Relaxed structures: amorphous Ni78Hf22

A learned potential made each cell by melting and quenching, and DFT then relaxed it at 0 K.

A cell of the glass, with its volume free (22 Hf and 78 Ni atoms), relaxed in r2SCAN:
100
Lattice="10.8189 0 0 0 10.8189 0 0 0 10.8189" pbc="T T T"
Hf 7.436 9.708 0.061
Ni 4.327 2.089 0.284
Ni 7.861 7.127 0.266
Ni 8.929 0.887 0.463
Ni 5.347 8.44 0.607
Ni 8.65 3.15 0.743
Ni 3.225 5.19 0.671
Ni 2.505 0.686 0.755
Ni 1.099 9.529 0.966
Ni 1.108 6.714 1.095
Ni 9.529 5.555 1.173
Ni 5.321 0.027 1.28
Ni 7.324 4.856 1.544
Hf 0.108 2.163 1.583
Ni 0.949 4.494 1.606
Ni 9.972 7.884 1.711
Ni 3.388 9.514 1.817
Hf 6.375 2.317 1.909
Ni 5.008 4.576 2.068
Ni 3.942 7.107 2.069
Ni 6.175 6.732 2.268
Ni 7.712 8.469 2.278
Hf 2.986 3.035 2.424
Hf 9.777 10.331 2.474
Ni 7.225 10.72 2.788
Ni 1.585 0.259 2.944
Ni 8.644 1.878 2.939
Ni 5.465 9.026 2.925
Ni 9.474 4.053 2.988
Ni 2.561 5.568 3.08
Ni 0.059 6.098 3.154
Hf 1.418 8.386 3.189
Hf 4.358 0.356 3.618
Hf 8.365 6.323 3.583
Ni 6.968 3.983 3.834
Ni 0.839 3.885 3.906
Ni 10.741 1.67 4.216
Ni 3.599 8.009 4.265
Ni 6.66 1.599 4.399
Ni 4.663 2.948 4.41
Ni 8.561 9.145 4.369
Hf 4.985 5.621 4.469
Ni 6.378 7.724 4.594
Ni 2.314 1.932 4.702
Ni 0.098 10.172 4.819
Ni 10.313 7.759 4.943
Ni 8.729 0.622 4.987
Ni 1.475 6.373 5.01
Ni 8.882 3.21 5.148
Ni 2.779 4.264 5.123
Ni 6.598 10.189 5.076
Ni 2.524 10.418 5.125
Ni 10.088 5.325 5.377
Ni 7.425 5.417 5.995
Ni 4.808 0.982 6.052
Ni 0.391 3.104 6.137
Hf 4.767 9.095 6.212
Hf 6.507 3.031 6.388
Ni 3.423 6.748 6.354
Hf 1.554 8.6 6.441
Hf 7.943 7.901 6.493
Ni 9.512 9.882 6.707
Ni 4.424 4.517 6.809
Ni 9.091 1.764 7.043
Ni 2.965 2.498 6.982
Ni 5.659 6.705 7.083
Hf 1.6 5.122 7.223
Hf 0.711 0.829 7.304
Ni 10.338 6.928 7.264
Ni 3.178 10.777 7.439
Hf 7.053 0.071 7.612
Hf 9.302 4.372 7.701
Ni 6.308 4.647 8.347
Ni 3.742 8.431 8.346
Ni 5.109 1.787 8.376
Ni 0.052 9.205 8.498
Ni 0.993 3.116 8.585
Ni 7.74 6.53 8.552
Ni 1.621 7.366 8.582
Ni 7.499 2.58 8.709
Ni 3.803 6.11 8.674
Ni 6.139 8.532 8.716
Ni 8.57 8.727 8.78
Ni 9.217 0.186 8.933
Ni 2.651 1.406 9.213
Hf 3.762 3.732 9.232
Ni 9.704 2.376 9.438
Ni 2.026 9.864 9.446
Ni 1.67 5.316 9.812
Hf 4.498 10.465 9.755
Hf 10.219 6.939 9.911
Ni 8.214 4.819 10.015
Ni 0.483 0.731 10.167
Ni 6.582 1.164 10.274
Ni 10.563 4.253 10.37
Ni 6.166 3.543 10.46
Hf 5.662 6.052 10.514
Hf 2.897 7.784 10.719
Ni 9.936 9.539 10.68
Ni 1.894 2.99 10.816
